Relaxed structures from a DFT study of one He atom in amorphous SiO2 of ordinary density, built by bond switching

They can include metastable forms, forms that only their symmetry keeps from distorting, and reference structures, such as a clean host or a free molecule. Many lattices were held, and may come from another functional. Learned potentials proposed many of the starting structures, and made any amorphous part.

A cell of the film with one added He (1 He, 72 O and 36 Si atoms), relaxed in r2SCAN+rVV10:
109
Lattice="11.7756 0.2864 0.1297 0.2856 11.2206 -0.2458 0.1298 -0.2514 12.2346" pbc="T T T"
O 3.248 4.205 0.004
Si 11.586 8.248 0.101
O 9.655 4.529 0.335
O 10.298 9.208 0.292
O 1.129 2.72 0.422
O 6.591 5.243 0.613
O 0.371 0.265 0.695
O 5.499 10.926 0.807
Si 8.889 9.704 0.933
O 3.546 1.75 0.967
Si 2.609 3.07 0.967
O 0.857 8 1.208
O 8.64 2.322 1.258
O 9.129 11.078 1.73
Si 4.656 0.986 1.874
O 8.323 8.65 2.016
O 5.882 1.984 2.214
Si 6.332 5.255 2.204
O 2.723 6.324 2.17
Si 0.088 0.303 2.31
Si 9.09 1.364 2.458
O 2.526 3.682 2.465
O 4.818 4.89 2.536
Si 1.388 7.164 2.471
O 6.698 6.729 2.733
O 11.587 10.394 2.743
O 10.659 1.635 2.766
O 0.238 6.069 2.833
O 7.189 4.137 2.994
Si 3.289 5.027 2.958
O 9.309 6.406 3.021
O 1.405 0.725 3.133
Si 8.074 7.48 3.087
O 3.999 0.525 3.277
Si 6.759 2.637 3.408
O 8.123 1.79 3.678
O 1.722 8.133 3.717
Si 10.692 6.715 3.801
O 10.659 8.322 4.026
Si 10.945 9.893 4.146
Si 2.645 0.512 4.155
O 3.146 5.172 4.548
O 9.562 10.624 4.526
O 7.935 8.027 4.591
O 2.866 10.299 4.657
O 5.9 2.59 4.781
Si 1.774 9.162 4.963
O 10.81 5.985 5.221
O 2.623 1.659 5.295
O 12.082 10.14 5.272
O 6.872 0.283 5.738
Si 8.63 10.891 5.83
Si 6.164 1.705 6.116
Si 3.173 5.199 6.154
Si 7.971 8.001 6.204
O 2.116 8.381 6.32
O 8.361 9.512 6.639
Si 3.246 2.106 6.725
O 1.76 5.76 6.697
O 4.256 6.277 6.683
O 6.554 7.466 6.721
O 3.393 3.72 6.756
Si 10.557 6.428 6.756
O 9.058 7.001 6.848
O 4.741 1.476 6.857
O 9.182 0.75 6.962
O 7.226 2.503 7.047
Si 1.415 7.25 7.239
O 11.572 7.601 7.26
O 10.76 5.109 7.623
Si 5.551 6.574 7.599
Si 8.464 1.865 7.887
O 2.292 1.614 7.954
O 6.063 5.068 7.986
He 4.03 10.087 7.982
O 9.381 3.061 8.416
O 1.995 7.467 8.713
Si 10.57 4.071 8.82
O 5.292 7.453 8.94
O 11.892 3.169 8.976
O 7.848 1.036 9.14
Si 1.51 2.192 9.259
Si 5.914 4.425 9.467
O 6.022 2.827 9.69
O 2.446 3.333 9.886
O 4.492 4.926 10.059
O 10.253 4.957 10.137
O 7.11 5.12 10.281
Si 2.146 7.371 10.309
O 1.21 1.062 10.419
Si 7.108 1.803 10.352
Si 5.13 8.039 10.441
O 5.685 9.554 10.604
Si 3.099 4.508 10.75
O 2.147 5.812 10.774
O 3.545 8.035 10.787
O 0.85 8.122 10.93
O 8.235 2.68 11.099
O 6.416 0.718 11.305
O 6.007 7.17 11.509
Si 9.978 5.567 11.616
Si 7.099 5.986 11.629
O 10.729 1.974 11.704
O 8.638 6.499 11.741
Si 6.493 10.456 11.678
Si 0.489 1.27 11.873
O 7.911 9.737 12.018
O 11.197 6.476 12.124
Si 9.398 2.757 12.202

A cell of the film with one added He (1 He, 72 O and 36 Si atoms), relaxed in r2SCAN+rVV10:
109
Lattice="11.7756 0.2864 0.1297 0.2856 11.2206 -0.2458 0.1298 -0.2514 12.2346" pbc="T T T"
O 3.245 4.208 0.002
Si 11.585 8.245 0.098
O 9.653 4.527 0.333
O 10.295 9.204 0.288
O 1.125 2.722 0.418
O 6.589 5.246 0.611
O 0.373 0.266 0.693
O 5.496 10.927 0.799
Si 8.886 9.7 0.929
O 3.543 1.75 0.96
Si 2.606 3.071 0.963
O 0.855 7.999 1.206
O 8.634 2.319 1.252
O 9.128 11.075 1.725
Si 4.652 0.986 1.867
O 8.32 8.648 2.012
O 5.877 1.983 2.209
Si 6.33 5.255 2.202
O 2.721 6.324 2.168
Si 0.087 0.306 2.308
Si 9.087 1.362 2.452
O 2.524 3.681 2.462
O 4.816 4.89 2.533
Si 1.386 7.163 2.469
O 6.697 6.727 2.735
O 11.587 10.396 2.739
O 10.656 1.635 2.759
O 0.237 6.068 2.831
O 7.186 4.134 2.99
Si 3.287 5.026 2.956
O 9.308 6.405 3.02
O 1.4 0.731 3.133
Si 8.073 7.478 3.085
O 3.995 0.521 3.269
Si 6.755 2.635 3.403
O 8.119 1.787 3.672
O 1.72 8.133 3.715
Si 10.691 6.715 3.799
O 10.659 8.322 4.019
Si 10.945 9.893 4.141
Si 2.644 0.513 4.151
O 3.143 5.17 4.546
O 9.56 10.624 4.521
O 7.937 8.026 4.59
O 2.863 10.299 4.652
O 5.896 2.586 4.776
Si 1.772 9.162 4.96
O 10.81 5.989 5.221
O 2.63 1.658 5.292
O 12.08 10.139 5.27
He 11.502 2.895 5.603
O 6.872 0.283 5.736
Si 8.631 10.892 5.826
Si 6.165 1.705 6.113
Si 3.171 5.198 6.152
Si 7.972 8.002 6.203
O 2.116 8.382 6.317
O 8.363 9.513 6.637
Si 3.248 2.105 6.723
O 1.759 5.761 6.696
O 4.256 6.277 6.677
O 6.554 7.467 6.719
O 3.391 3.719 6.754
Si 10.558 6.431 6.755
O 9.058 7.002 6.849
O 4.744 1.477 6.858
O 9.185 0.751 6.957
O 7.229 2.506 7.039
Si 1.416 7.252 7.237
O 11.573 7.603 7.259
O 10.762 5.112 7.623
Si 5.55 6.576 7.595
Si 8.466 1.867 7.88
O 2.292 1.611 7.95
O 6.062 5.07 7.984
O 9.384 3.062 8.41
O 1.997 7.47 8.71
Si 10.572 4.071 8.817
O 5.286 7.457 8.934
O 11.894 3.169 8.972
O 7.847 1.038 9.131
Si 1.511 2.19 9.256
Si 5.913 4.426 9.465
O 6.021 2.828 9.685
O 2.45 3.33 9.882
O 4.492 4.928 10.058
O 10.253 4.954 10.136
Si 7.108 1.804 10.345
O 7.11 5.12 10.279
Si 2.144 7.371 10.306
O 1.21 1.062 10.416
Si 5.127 8.04 10.436
O 5.682 9.555 10.596
Si 3.098 4.508 10.746
O 2.144 5.81 10.767
O 3.544 8.032 10.788
O 0.848 8.12 10.927
O 8.236 2.68 11.093
O 6.419 0.717 11.299
O 6.008 7.173 11.503
Si 9.978 5.565 11.615
Si 7.099 5.987 11.626
O 10.727 1.972 11.701
O 8.639 6.498 11.739
Si 6.492 10.456 11.671
Si 0.487 1.271 11.87
O 7.908 9.734 12.014
O 11.197 6.472 12.122
Si 9.396 2.755 12.198

A cell of the film with one added He (1 He, 72 O and 36 Si atoms), relaxed in r2SCAN+rVV10:
109
Lattice="11.7756 0.2864 0.1297 0.2856 11.2206 -0.2458 0.1298 -0.2514 12.2346" pbc="T T T"
O 3.25 4.206 0.002
Si 11.586 8.251 0.101
O 9.657 4.533 0.332
O 10.298 9.211 0.294
O 1.131 2.72 0.42
O 6.589 5.249 0.613
O 0.373 0.265 0.693
O 5.502 10.928 0.805
Si 8.889 9.708 0.932
O 3.549 1.751 0.966
Si 2.611 3.071 0.965
O 0.859 8.002 1.206
O 8.641 2.329 1.26
O 9.129 11.083 1.728
Si 4.658 0.987 1.873
O 8.319 8.655 2.014
O 5.884 1.984 2.214
Si 6.331 5.258 2.205
O 2.721 6.324 2.169
Si 0.09 0.304 2.309
Si 9.092 1.368 2.458
O 2.527 3.682 2.463
O 4.818 4.891 2.536
Si 1.387 7.165 2.47
O 6.696 6.732 2.734
O 11.589 10.396 2.741
O 10.662 1.636 2.765
O 0.237 6.071 2.832
O 7.189 4.14 2.994
Si 3.288 5.027 2.957
O 9.307 6.41 3.016
O 1.407 0.725 3.131
Si 8.072 7.484 3.084
O 4.001 0.523 3.276
Si 6.76 2.64 3.408
O 8.126 1.795 3.679
O 1.721 8.133 3.717
Si 10.69 6.718 3.798
O 10.658 8.324 4.023
Si 10.946 9.895 4.144
Si 2.647 0.512 4.153
O 3.142 5.172 4.547
O 9.563 10.628 4.524
O 7.936 8.029 4.59
O 2.866 10.299 4.655
O 5.899 2.592 4.78
Si 1.774 9.162 4.962
O 10.804 5.988 5.218
O 2.625 1.659 5.293
O 12.082 10.14 5.272
O 6.873 0.287 5.737
Si 8.632 10.895 5.828
Si 6.164 1.707 6.115
Si 3.173 5.199 6.153
Si 7.972 8.005 6.203
O 2.117 8.38 6.319
O 8.364 9.516 6.637
Si 3.247 2.107 6.723
O 1.761 5.76 6.7
O 4.258 6.278 6.678
O 6.553 7.472 6.72
O 3.395 3.72 6.754
Si 10.556 6.431 6.753
O 9.057 7.004 6.849
O 4.742 1.476 6.857
O 9.183 0.755 6.96
O 7.224 2.507 7.046
Si 1.415 7.251 7.239
O 11.572 7.603 7.255
O 10.762 5.112 7.62
Si 5.551 6.579 7.596
Si 8.463 1.869 7.885
O 2.291 1.615 7.952
O 6.064 5.075 7.986
O 9.379 3.067 8.414
O 1.993 7.471 8.713
Si 10.569 4.075 8.818
O 5.287 7.461 8.935
O 11.89 3.17 8.976
O 7.848 1.04 9.138
Si 1.509 2.194 9.258
Si 5.915 4.429 9.466
He 9.7 8.862 9.487
O 6.023 2.832 9.688
O 2.445 3.335 9.885
O 4.492 4.929 10.056
O 10.252 4.963 10.134
O 7.11 5.124 10.281
Si 2.145 7.374 10.308
O 1.209 1.064 10.417
Si 7.109 1.807 10.351
Si 5.128 8.044 10.437
O 5.685 9.559 10.6
Si 3.099 4.51 10.748
O 2.147 5.814 10.772
O 3.545 8.037 10.787
O 0.849 8.125 10.929
O 8.237 2.683 11.1
O 6.418 0.722 11.304
O 6.007 7.175 11.504
Si 9.978 5.571 11.614
Si 7.099 5.99 11.628
O 10.729 1.974 11.706
O 8.638 6.503 11.739
Si 6.495 10.46 11.675
Si 0.489 1.271 11.872
O 7.913 9.741 12.014
O 11.196 6.48 12.123
Si 9.399 2.76 12.202

A cell of the film with one added He (1 He, 72 O and 36 Si atoms), relaxed in r2SCAN+rVV10:
109
Lattice="11.7756 0.2864 0.1297 0.2856 11.2206 -0.2458 0.1298 -0.2514 12.2346" pbc="T T T"
O 3.248 4.202 0.002
Si 11.585 8.246 0.1
O 9.654 4.528 0.336
O 10.297 9.208 0.291
O 1.129 2.716 0.42
O 6.586 5.241 0.609
O 0.369 0.262 0.693
O 5.499 10.924 0.805
Si 8.888 9.702 0.931
O 3.547 1.747 0.965
Si 2.609 3.067 0.965
O 0.856 7.998 1.207
O 8.639 2.32 1.258
O 9.126 11.076 1.73
Si 4.656 0.984 1.873
O 8.322 8.649 2.013
O 5.882 1.98 2.213
Si 6.33 5.253 2.201
O 2.721 6.321 2.168
Si 0.087 0.3 2.308
Si 9.09 1.362 2.458
O 2.525 3.679 2.463
O 4.817 4.888 2.536
Si 1.386 7.161 2.47
O 6.696 6.727 2.729
O 11.587 10.391 2.741
O 10.659 1.632 2.765
O 0.235 6.067 2.831
O 7.188 4.135 2.991
Si 3.287 5.024 2.957
O 9.306 6.405 3.02
O 1.405 0.722 3.129
Si 8.072 7.478 3.084
O 3.999 0.522 3.276
Si 6.759 2.636 3.407
O 8.123 1.79 3.678
O 1.72 8.128 3.718
Si 10.69 6.713 3.8
O 10.658 8.319 4.025
Si 10.945 9.89 4.145
Si 2.644 0.509 4.152
O 3.143 5.169 4.546
O 9.561 10.623 4.524
O 7.932 8.026 4.588
O 2.865 10.295 4.653
O 5.899 2.589 4.78
Si 1.774 9.159 4.962
O 10.808 5.982 5.22
O 2.621 1.654 5.293
O 12.081 10.137 5.271
O 6.871 0.282 5.735
Si 8.63 10.89 5.828
Si 6.163 1.703 6.114
Si 3.17 5.196 6.153
Si 7.97 8 6.201
O 2.116 8.38 6.321
O 8.36 9.511 6.637
Si 3.244 2.103 6.723
O 1.757 5.758 6.695
O 4.254 6.274 6.68
O 6.552 7.465 6.718
O 3.39 3.716 6.754
Si 10.556 6.428 6.754
O 9.056 7 6.846
O 4.74 1.473 6.854
O 9.181 0.749 6.96
O 7.224 2.501 7.047
Si 1.414 7.248 7.238
O 11.571 7.6 7.257
O 10.759 5.111 7.624
Si 5.549 6.574 7.596
Si 8.463 1.864 7.886
O 2.291 1.61 7.954
O 6.062 5.068 7.984
O 9.379 3.061 8.414
O 1.992 7.463 8.713
Si 10.569 4.07 8.819
O 5.288 7.455 8.935
O 11.891 3.167 8.973
O 7.849 1.035 9.139
He 10.736 10.215 9.185
Si 1.509 2.189 9.258
Si 5.913 4.424 9.465
O 6.022 2.826 9.688
O 2.444 3.332 9.885
O 4.491 4.924 10.057
O 10.253 4.954 10.138
O 7.109 5.12 10.279
Si 2.144 7.369 10.308
O 1.208 1.06 10.417
Si 7.108 1.803 10.351
Si 5.128 8.039 10.438
O 5.683 9.554 10.6
Si 3.098 4.506 10.749
O 2.147 5.811 10.775
O 3.544 8.034 10.786
O 0.849 8.12 10.929
O 8.234 2.68 11.1
O 6.416 0.718 11.304
O 6.006 7.17 11.505
Si 9.976 5.565 11.616
Si 7.097 5.985 11.627
O 10.728 1.973 11.703
O 8.637 6.497 11.74
Si 6.493 10.455 11.675
Si 0.487 1.268 11.871
O 7.911 9.736 12.015
O 11.195 6.475 12.124
Si 9.397 2.756 12.202

A cell of the film with one added He (1 He, 72 O and 36 Si atoms), relaxed in r2SCAN+rVV10:
109
Lattice="11.7756 0.2864 0.1297 0.2856 11.2206 -0.2458 0.1298 -0.2514 12.2346" pbc="T T T"
O 3.249 4.207 -0.005
Si 11.59 8.252 0.094
O 9.653 4.535 0.329
O 10.302 9.214 0.285
O 1.132 2.718 0.413
O 6.6 5.234 0.61
O 0.363 0.269 0.689
O 5.5 10.926 0.8
Si 8.894 9.709 0.928
O 3.555 1.759 0.968
Si 2.611 3.074 0.961
O 0.861 8.005 1.2
O 8.639 2.333 1.264
O 9.132 11.085 1.725
Si 4.661 0.987 1.871
O 8.327 8.654 2.008
O 5.89 1.98 2.213
Si 6.335 5.254 2.2
O 2.725 6.329 2.165
Si 0.088 0.307 2.305
Si 9.092 1.369 2.459
O 2.522 3.69 2.457
O 4.819 4.891 2.527
Si 1.389 7.168 2.465
O 6.7 6.731 2.722
O 11.588 10.397 2.739
O 10.662 1.639 2.766
O 0.239 6.073 2.824
O 7.187 4.139 2.999
Si 3.29 5.031 2.952
O 9.309 6.409 3.015
O 1.408 0.727 3.123
Si 8.075 7.483 3.078
O 4.002 0.523 3.272
Si 6.761 2.637 3.409
O 8.127 1.793 3.681
O 1.721 8.135 3.712
Si 10.694 6.718 3.793
O 10.66 8.324 4.019
Si 2.646 0.512 4.147
Si 10.946 9.894 4.141
O 3.151 5.171 4.542
O 9.562 10.626 4.522
O 7.934 8.031 4.582
O 2.866 10.3 4.65
O 5.898 2.589 4.78
Si 1.775 9.164 4.958
O 10.813 5.986 5.212
O 2.623 1.659 5.288
O 12.082 10.14 5.269
O 6.871 0.282 5.734
Si 8.63 10.892 5.825
Si 6.162 1.702 6.114
Si 3.174 5.196 6.149
Si 7.971 8.003 6.195
O 2.119 8.382 6.315
O 8.36 9.513 6.634
Si 3.244 2.103 6.719
O 1.76 5.759 6.689
O 4.258 6.273 6.68
Si 10.557 6.431 6.746
O 6.554 7.464 6.711
O 3.392 3.717 6.751
O 9.059 7.003 6.837
O 4.739 1.471 6.854
O 9.182 0.75 6.959
O 7.221 2.5 7.047
Si 1.416 7.249 7.231
O 11.573 7.601 7.252
O 10.754 5.112 7.615
Si 5.555 6.571 7.591
O 2.289 1.609 7.947
Si 8.463 1.865 7.884
O 6.069 5.066 7.979
O 9.377 3.064 8.412
O 1.996 7.465 8.705
Si 10.568 4.074 8.811
O 5.301 7.45 8.933
O 11.892 3.174 8.958
O 7.851 1.035 9.138
Si 1.503 2.191 9.249
Si 5.914 4.421 9.459
O 6.021 2.823 9.681
O 2.445 3.325 9.88
O 4.489 4.923 10.045
O 10.256 4.959 10.131
Si 7.106 1.801 10.348
O 7.109 5.114 10.277
Si 2.146 7.365 10.3
O 1.191 1.066 10.407
Si 5.135 8.029 10.436
O 5.692 9.542 10.6
Si 3.097 4.504 10.739
O 2.14 5.805 10.761
O 3.551 8.015 10.779
O 0.855 8.123 10.922
O 8.228 2.678 11.102
O 6.41 0.714 11.295
He 3.244 10.619 11.335
O 6.006 7.159 11.507
Si 9.979 5.571 11.609
Si 7.101 5.979 11.625
O 10.723 1.98 11.704
O 8.638 6.501 11.73
Si 6.495 10.453 11.672
Si 0.481 1.274 11.867
O 7.916 9.742 12.013
O 11.197 6.481 12.117
Si 9.392 2.762 12.203

A cell of the film with one added He (1 He, 72 O and 36 Si atoms), relaxed in r2SCAN+rVV10:
109
Lattice="11.7756 0.2864 0.1297 0.2856 11.2206 -0.2458 0.1298 -0.2514 12.2346" pbc="T T T"
O 3.227 4.193 0.005
Si 11.579 8.236 0.11
O 9.655 4.517 0.348
O 10.289 9.193 0.306
O 1.117 2.699 0.434
O 6.585 5.235 0.635
O 0.36 0.243 0.699
O 5.491 10.915 0.815
Si 8.88 9.685 0.948
O 3.54 1.739 0.967
Si 2.598 3.057 0.973
O 0.852 7.988 1.214
O 8.628 2.313 1.269
O 9.114 11.066 1.736
Si 4.647 0.977 1.878
O 8.319 8.636 2.037
O 5.872 1.975 2.218
Si 6.325 5.244 2.226
O 2.715 6.313 2.18
Si 0.075 0.286 2.314
Si 9.077 1.35 2.466
O 2.519 3.67 2.471
O 4.809 4.879 2.55
Si 1.382 7.156 2.481
O 10.647 1.618 2.769
O 0.231 6.062 2.845
O 6.691 6.716 2.759
O 11.573 10.379 2.751
O 7.178 4.123 3.016
Si 3.279 5.015 2.968
O 9.302 6.393 3.044
O 1.393 0.71 3.133
Si 8.068 7.467 3.109
O 3.987 0.519 3.281
Si 6.746 2.621 3.419
O 8.11 1.773 3.688
O 1.717 8.129 3.723
Si 10.688 6.705 3.819
O 10.653 8.311 4.046
Si 2.632 0.506 4.156
Si 10.936 9.883 4.158
O 9.552 10.614 4.537
O 3.133 5.162 4.558
O 7.93 8.017 4.613
O 2.859 10.296 4.664
O 5.879 2.565 4.787
Si 1.769 9.158 4.97
O 10.811 5.975 5.239
O 2.603 1.658 5.292
O 12.076 10.135 5.28
O 6.855 0.264 5.75
Si 8.619 10.883 5.84
Si 6.138 1.682 6.124
Si 3.17 5.19 6.164
Si 7.971 7.994 6.226
O 2.115 8.376 6.326
Si 3.222 2.097 6.725
O 1.762 5.757 6.714
O 4.261 6.265 6.687
O 6.556 7.459 6.748
O 8.362 9.506 6.658
O 3.387 3.709 6.762
Si 10.56 6.423 6.772
O 4.712 1.452 6.86
O 9.06 6.994 6.868
O 9.165 0.753 6.964
O 7.192 2.487 7.058
Si 1.416 7.249 7.25
O 11.573 7.598 7.273
O 10.768 5.105 7.641
Si 5.548 6.563 7.615
O 2.255 1.612 7.947
Si 8.442 1.863 7.891
O 6.06 5.058 8.004
O 9.348 3.073 8.409
O 1.997 7.473 8.723
Si 10.547 4.064 8.83
O 11.855 3.144 8.997
O 5.276 7.441 8.955
O 7.843 1.029 9.148
Si 1.484 2.181 9.263
Si 5.905 4.412 9.483
O 6.016 2.815 9.71
He 4.065 0.573 9.785
O 2.42 3.327 9.884
O 4.477 4.908 10.064
O 10.228 4.95 10.147
O 7.096 5.109 10.303
Si 2.138 7.367 10.319
O 1.2 1.049 10.425
Si 7.107 1.793 10.366
Si 5.12 8.028 10.456
O 5.68 9.542 10.614
Si 3.08 4.496 10.751
O 2.135 5.805 10.774
O 3.536 8.026 10.807
O 0.839 8.115 10.938
O 8.235 2.674 11.108
O 6.43 0.702 11.323
O 5.995 7.16 11.526
Si 9.967 5.557 11.629
Si 7.088 5.977 11.649
O 10.719 1.956 11.717
Si 6.491 10.44 11.69
O 8.628 6.489 11.761
Si 0.479 1.252 11.88
O 7.901 9.708 12.032
O 11.19 6.464 12.13
Si 9.393 2.746 12.215

A cell of the film with one added He (1 He, 72 O and 36 Si atoms), relaxed in r2SCAN+rVV10:
109
Lattice="11.4902 0.0023 0.0494 0.0017 11.7105 0.0344 0.0495 0.0341 11.5699" pbc="T T T"
O 4.955 4.172 0.237
O 2.563 5.835 0.203
Si 6.046 7.627 0.228
O 0.744 7.676 0.248
Si 1.25 2.074 0.35
Si 4.319 2.678 0.386
O 2.732 2.686 0.636
O 1.282 0.517 0.82
Si 8.13 4.205 1.147
O 5.085 6.685 1.119
O 0.191 2.998 1.168
Si 1.548 6.613 1.206
O 7.072 8.404 1.166
Si 6.794 1.521 1.443
Si 5.329 5.145 1.492
O 5.229 2.006 1.585
O 7.918 2.669 1.562
O 9.61 4.686 1.556
O 6.916 5.027 1.857
O 0.584 5.517 1.912
Si 11.079 4.245 2.081
O 9.268 9.268 2.057
O 2.4 7.46 2.316
Si 1.234 11.527 2.305
Si 7.815 8.724 2.535
O 2.155 10.185 2.466
O 11.182 11.068 2.597
O 7.136 0.538 2.651
O 4.344 4.696 2.665
O 0.176 8.485 2.809
Si 10.542 9.621 2.96
Si 1.752 8.725 3.1
O 1.708 0.972 3.288
O 7.062 9.824 3.434
O 7.886 7.424 3.493
O 10.874 3.804 3.634
Si 7.153 11.327 4.001
O 3.396 2.797 4.231
Si 4.186 4.2 4.181
O 10.088 9.623 4.5
Si 2.439 1.561 4.594
O 8.35 3.763 4.559
O 1.979 8.758 4.694
O 5.673 4.028 4.783
Si 9.923 3.613 4.937
O 3.306 5.348 4.884
O 5.836 11.59 4.889
O 8.487 11.587 4.905
Si 8.221 7.163 5.049
O 9.823 6.888 5.089
O 3.284 0.37 5.261
Si 7.107 4.322 5.453
Si 9.808 10.832 5.516
O 1.298 2.051 5.628
O 10.128 2.19 5.639
O 7.35 5.916 5.603
O 0.881 6.239 5.657
O 4.177 9.618 5.672
O 11.181 11.662 5.72
Si 4.54 11.202 5.755
O 7.832 8.406 6.012
O 10.363 4.62 6.127
Si 2.406 5.895 6.096
Si 10.82 6.163 6.134
Si 2.818 8.824 6.082
Si 11.407 1.448 6.264
O 3.076 7.299 6.582
O 7.119 3.586 6.895
O 9.559 10.172 6.961
O 2.388 4.728 7.209
Si 8.268 9.275 7.308
O 2.043 9.604 7.289
O 4.808 11.492 7.326
O 10.586 6.817 7.592
O 7.143 10.363 7.639
O 4.626 3.369 7.693
O 11.451 1.527 7.884
Si 6.169 3.38 8.184
Si 3.129 3.69 8.207
O 2.412 2.259 8.301
Si 5.701 10.557 8.295
O 5.108 9.054 8.474
O 8.606 8.328 8.559
Si 9.533 7.026 8.802
Si 1.186 1.397 8.902
O 8.577 5.746 8.937
Si 1.751 9.948 8.86
O 6.626 2.022 8.958
O 1.549 11.533 9.042
O 6.268 4.643 9.184
O 0.498 9.093 9.449
O 3.081 4.446 9.643
O 1.389 6.561 9.558
O 3.95 6.953 9.679
O 5.779 11.321 9.705
Si 4.279 8.537 9.761
O 2.967 9.468 9.824
Si 7.42 5.396 10.008
He 9.421 1.812 10.128
Si 6.035 1.115 10.172
Si 2.775 5.941 10.159
O 10.361 7.199 10.174
Si 0.404 7.674 10.244
O 0.861 2.04 10.357
O 4.644 1.844 10.613
O 6.877 6.752 10.704
O 8.032 4.403 11.118
O 5.172 8.768 11.082
O 6.975 0.979 11.492

A cell of the film with one added He (1 He, 72 O and 36 Si atoms), relaxed in r2SCAN+rVV10:
109
Lattice="11.4902 0.0023 0.0494 0.0017 11.7105 0.0344 0.0495 0.0341 11.5699" pbc="T T T"
O 4.957 4.177 0.242
O 2.568 5.835 0.209
Si 6.043 7.631 0.241
Si 1.251 2.073 0.349
O 0.748 7.676 0.253
Si 4.322 2.682 0.386
O 2.733 2.687 0.63
O 1.287 0.517 0.82
O 5.086 6.688 1.134
O 0.193 2.997 1.17
Si 8.131 4.209 1.156
Si 1.551 6.612 1.211
O 7.071 8.41 1.174
Si 6.795 1.523 1.446
Si 5.331 5.145 1.5
O 5.229 2.006 1.585
O 7.918 2.672 1.568
O 9.613 4.686 1.563
O 6.918 5.029 1.869
O 0.587 5.515 1.916
Si 11.082 4.243 2.085
O 9.27 9.274 2.055
O 2.4 7.459 2.323
Si 1.239 11.528 2.306
Si 7.82 8.73 2.54
O 2.157 10.184 2.47
O 11.186 11.072 2.597
O 7.134 0.54 2.655
O 4.345 4.691 2.671
O 0.177 8.488 2.814
Si 10.543 9.626 2.96
Si 1.754 8.725 3.104
O 1.716 0.972 3.287
O 7.067 9.828 3.442
O 7.896 7.43 3.497
O 10.88 3.801 3.639
Si 7.153 11.331 4.007
O 3.413 2.787 4.238
Si 4.191 4.196 4.187
O 10.082 9.628 4.498
Si 2.447 1.556 4.595
O 8.355 3.763 4.564
O 1.982 8.756 4.699
O 5.68 4.032 4.788
Si 9.929 3.613 4.942
O 3.305 5.339 4.889
O 5.836 11.591 4.894
O 8.488 11.596 4.908
O 9.832 6.891 5.093
Si 8.23 7.168 5.053
O 3.282 0.359 5.265
Si 7.114 4.326 5.457
Si 9.81 10.838 5.513
O 1.305 2.053 5.625
O 10.134 2.191 5.646
O 7.359 5.919 5.605
O 0.885 6.237 5.669
O 4.183 9.612 5.676
O 11.187 11.663 5.707
Si 4.542 11.197 5.76
O 7.842 8.408 6.019
O 10.365 4.621 6.133
Si 2.41 5.891 6.103
Si 10.823 6.163 6.142
Si 2.822 8.82 6.085
Si 11.416 1.444 6.26
O 3.082 7.295 6.586
O 7.126 3.594 6.902
O 9.564 10.182 6.961
O 2.393 4.725 7.218
Si 8.275 9.282 7.312
O 2.048 9.599 7.293
O 4.807 11.488 7.331
O 10.586 6.818 7.599
O 7.146 10.367 7.64
O 4.633 3.367 7.699
O 11.465 1.513 7.879
Si 6.176 3.385 8.191
Si 3.136 3.687 8.215
O 2.42 2.255 8.309
Si 5.706 10.558 8.3
O 5.118 9.053 8.485
O 8.617 8.342 8.567
Si 9.534 7.033 8.81
Si 1.193 1.391 8.905
O 8.571 5.759 8.944
Si 1.755 9.943 8.863
O 6.639 2.027 8.963
O 1.559 11.529 9.049
O 6.268 4.648 9.191
He 9.517 2.884 9.271
O 0.501 9.091 9.452
O 1.395 6.56 9.564
O 3.086 4.444 9.651
O 3.957 6.951 9.684
O 5.786 11.325 9.708
Si 4.283 8.535 9.769
O 2.97 9.462 9.828
Si 7.417 5.405 10.016
Si 6.044 1.119 10.175
Si 2.78 5.94 10.165
O 10.364 7.199 10.181
Si 0.409 7.673 10.249
O 0.857 2.037 10.356
O 4.652 1.85 10.612
O 6.872 6.758 10.714
O 8.031 4.413 11.128
O 5.167 8.77 11.095
O 6.981 0.98 11.496
